Relaxed structures from a DFT study of a free-standing (110) film of 8 cation layers cut from polar orthorhombic (Pca21) Hf0.5Zr0.5O2; polar axis c, Hf and Zr in alternate planes, at -1.5% biaxial strain, bare

They can include metastable forms, forms that only their symmetry keeps from distorting, and reference structures, such as a clean host or a free molecule. Many lattices were held, and may come from another functional. Learned potentials proposed many of the starting structures, and made any amorphous part.

A bulk crystal (Hf0.5Zr0.5O2), relaxed in r2SCAN+rVV10 with the lattice of the film's plane held:
{"group": "P2_1", "cell": {"a": 5.032, "b": 4.985, "c": 5.231, "beta": 91.46}, "sites": [["Hf", "2a", 0.2669, 0.7577, 0.9679], ["O", "2a", 0.0734, 0.3875, 0.8722], ["O", "2a", 0.0792, 0.8855, 0.6273], ["O", "2a", 0.4574, 0.5059, 0.2345], ["O", "2a", 0.4597, 0.0078, 0.2604], ["Zr", "2a", 0.2689, 0.2576, 0.5312]]}

A film (8 Hf, 32 O and 8 Zr atoms), relaxed in r2SCAN+rVV10:
48
Lattice="4.9848 0 0 0 7.1653 0 0 0 27.2" pbc="T T F"
O 2.838 0.882 7.033
O 0.022 5.198 7.003
O 2.461 5.285 7.162
Zr 1.214 3.608 7.407
O 0.382 1.706 7.543
Hf 1.278 6.91 7.487
O 2.995 3.232 8.346
Zr 3.684 1.393 8.807
Hf 3.715 5.143 8.778
O 4.961 6.803 9.138
O 0.52 4.017 9.214
O 2.437 6.848 9.22
O 4.963 1.783 10.641
O 2.478 1.861 10.735
O 3.05 4.56 10.659
Zr 1.202 0.083 10.936
Hf 1.24 3.493 11.081
O 0.572 5.424 11.564
O 3.07 6.934 11.948
Hf 3.718 1.681 12.469
Zr 3.715 5.139 12.604
O 4.975 3.324 12.8
O 0.564 0.65 12.871
O 2.473 3.423 12.87
O 3.056 1.113 14.326
O 4.965 5.507 14.327
O 2.483 5.605 14.395
Zr 1.222 3.79 14.593
Hf 1.226 0.083 14.727
O 0.576 1.995 15.246
O 3.065 3.506 15.631
Hf 3.731 5.436 16.115
Zr 3.694 1.68 16.261
O 0.557 4.37 16.537
O 4.97 7.069 16.461
O 2.47 7.147 16.557
O 4.928 2.083 17.976
O 3.011 4.912 17.982
O 2.468 2.127 18.059
Zr 1.19 0.372 18.391
Hf 1.223 3.788 18.418
O 0.501 5.699 18.848
O 2.878 0.06 19.65
Hf 3.77 2.021 19.711
Zr 3.705 5.322 19.789
O 4.954 3.646 20.033
O 0.349 0.887 20.164
O 2.516 3.732 20.197
